Relaxed surfaces of CaPtF6 (R-3)

Miller indices refer to the conventional cell with roughly a = 5.2 Å, c = 14.8 Å. A slab's termination, or an adsorbate's site, needn't be the most stable one. Unless it was free, the lattice is the bulk crystal's, which may come from another functional.

A (01-12) slab (3 Ca, 18 F and 3 Pt atoms), relaxed in r2SCAN+rVV10:
24
Lattice="5.0876 0 0 0 5.7719 0 0 0 26.0463" pbc="T T F"
F 4.143 0.218 7.551
F 0.662 2.284 8.561
F 1.469 5.382 8.609
Pt 5.001 0.601 9.206
Ca 2.425 3.509 9.292
F 3.446 1.603 9.794
F 4.265 4.69 9.842
F 0.779 1.007 10.934
F 1.644 3.874 11.333
F 4.071 3.194 12.342
F 3.269 0.09 12.407
Ca 0 1.287 13.023
Pt 2.544 4.173 13.023
F 1.819 2.485 13.64
F 1.017 5.153 13.705
F 3.444 4.473 14.714
F 4.308 1.568 15.112
F 0.823 3.657 16.204
F 1.642 0.972 16.252
Pt 0.086 1.974 16.841
Ca 2.662 4.838 16.754
F 3.619 2.964 17.438
F 4.426 0.29 17.485
F 0.944 2.357 18.496

A (01-12) slab (5 Ca, 30 F and 5 Pt atoms), relaxed in r2SCAN+rVV10 with the first 14 atoms held:
40
Lattice="5.0876 0 0 0 5.7719 0 0 0 33.6318" pbc="T T F"
F 1.82 2.479 13.627
F 0.985 5.132 13.664
F 3.378 4.494 14.744
F 4.253 1.611 15.096
F 1.559 0.973 16.175
F 0.724 3.625 16.213
Pt 0 1.931 16.816
Ca 2.544 4.817 16.816
F 4.363 0.237 17.419
F 3.529 2.89 17.457
F 0.834 2.252 18.536
F 1.709 5.141 18.888
F 3.268 1.383 20.005
F 4.102 4.502 19.968
F 4.155 0.209 7.544
F 0.676 2.278 8.549
F 1.482 5.376 8.596
Pt 5.016 0.595 9.197
Ca 2.445 3.503 9.274
F 3.463 1.598 9.79
F 4.279 4.686 9.837
F 0.793 1 10.925
F 1.684 3.857 11.315
F 3.261 0.098 12.423
F 4.095 3.212 12.38
Ca 0.007 1.285 13.006
Pt 2.542 4.174 13.028
Ca 5.08 2.578 20.626
Pt 2.546 5.46 20.604
F 1.826 3.764 21.209
F 0.993 0.651 21.252
F 3.404 0.005 22.317
F 4.294 2.862 22.707
F 1.625 2.265 23.842
F 0.808 4.949 23.795
Ca 2.643 0.36 24.358
Pt 0.071 3.268 24.435
F 3.606 4.258 25.035
F 4.412 1.585 25.083
F 0.933 3.653 26.088
